Crystal record: KNaPdAs2 (Cmcm)

KNaPdAs2 was built from RbNaPdAs2 (Cmcm; itself a constructed crystal) by replacing Rb by K.

Structure relaxed by PBEsol in the program Quantum ESPRESSO. Relaxed separately: the hybrid HSE06 (VASP), the machine-learned potential PET-OMat-S and LDA (VASP).

Computing times, on virtual CPUs of a shared Intel Xeon server
Method | k-points | One run
PBEsol (Quantum ESPRESSO) | 4×4×4 | 2.7 min on 4 CPUs
LDA (VASP) | 4×4×4 | not given
HSE06 (VASP) | 3×3×3 | not given
PET-OMat-S | n/a | under 1 s on 1 CPU
PBEsol+DMFT (w2dynamics) | 6×6×6 | not given
One run is the wall time to compute the 10-atom cell from scratch, at fixed geometry with those k-points, plus any analysis of its bands, orbitals and charges, which differs between methods. Semilocal runs correct the energies, forces and stresses of HSE06 (VASP) for a coarse k-mesh, and a single run's time leaves them out. DMFT's k-points and times are for primitive cells, which can have fewer atoms, and one run covers its bands and all the iterations of its loop.

The HSE06 k-mesh is coarse, which can put its gap about 0.05 eV off.

The crystal is orthorhombic, Cmcm (No. 63), with a = 6.405 Å, b = 12.739 Å, c = 5.899 Å. Its sites are Na 4c (0, 0.2003, 1/4); As 8g (0.310, 0.3738, 1/4); K 4c (0, 0.5994, 1/4); Pd 4a (0, 0, 0).

At 0 K, PBEsol in the program VASP finds no imaginary vibration at the zone centre.

Property | Method and value
Band gap (eV) | PBEsol gives 0.46, HSE06 gives 1.36, LDA gives 0.37
Formation energy (eV/atom) | PBEsol gives −0.467, HSE06 gives −0.626, PET-OMat-S gives −0.484, LDA gives −0.498
Volume per atom (Å³) | PBEsol gives 24.07, HSE06 gives 24.94, PET-OMat-S gives 25.61, LDA gives 22.94
Bulk modulus (GPa) | PBEsol gives 30, PET-OMat-S gives 24
Harmonic-mean electron mass (m_e) | LDA gives 0.232
Harmonic-mean hole mass (m_e) | LDA gives 0.51
Shear modulus (GPa) | PBEsol gives 16, PET-OMat-S gives 13
Debye temperature from elasticity (K) | PBEsol gives 221, PET-OMat-S gives 196
Highest TO phonon at Γ (cm⁻¹) | PET-OMat-S gives 277

In PBEsol the gap is indirect; the valence edge is mainly Pd d. Dynamical mean-field theory (PBEsol+DMFT in w2dynamics; U = 5.1 eV and J = 0.7 eV on Pd d; a static U of 2 eV on As p) describes the paramagnet at 600 K. Such results depend on U and J, and a gap is typically 0.6 eV off. The paramagnet is an insulator, whose states are 22% Pd d just below the gap and 13% just above. It has a gap of about 1.0 eV and no large unscreened d moment.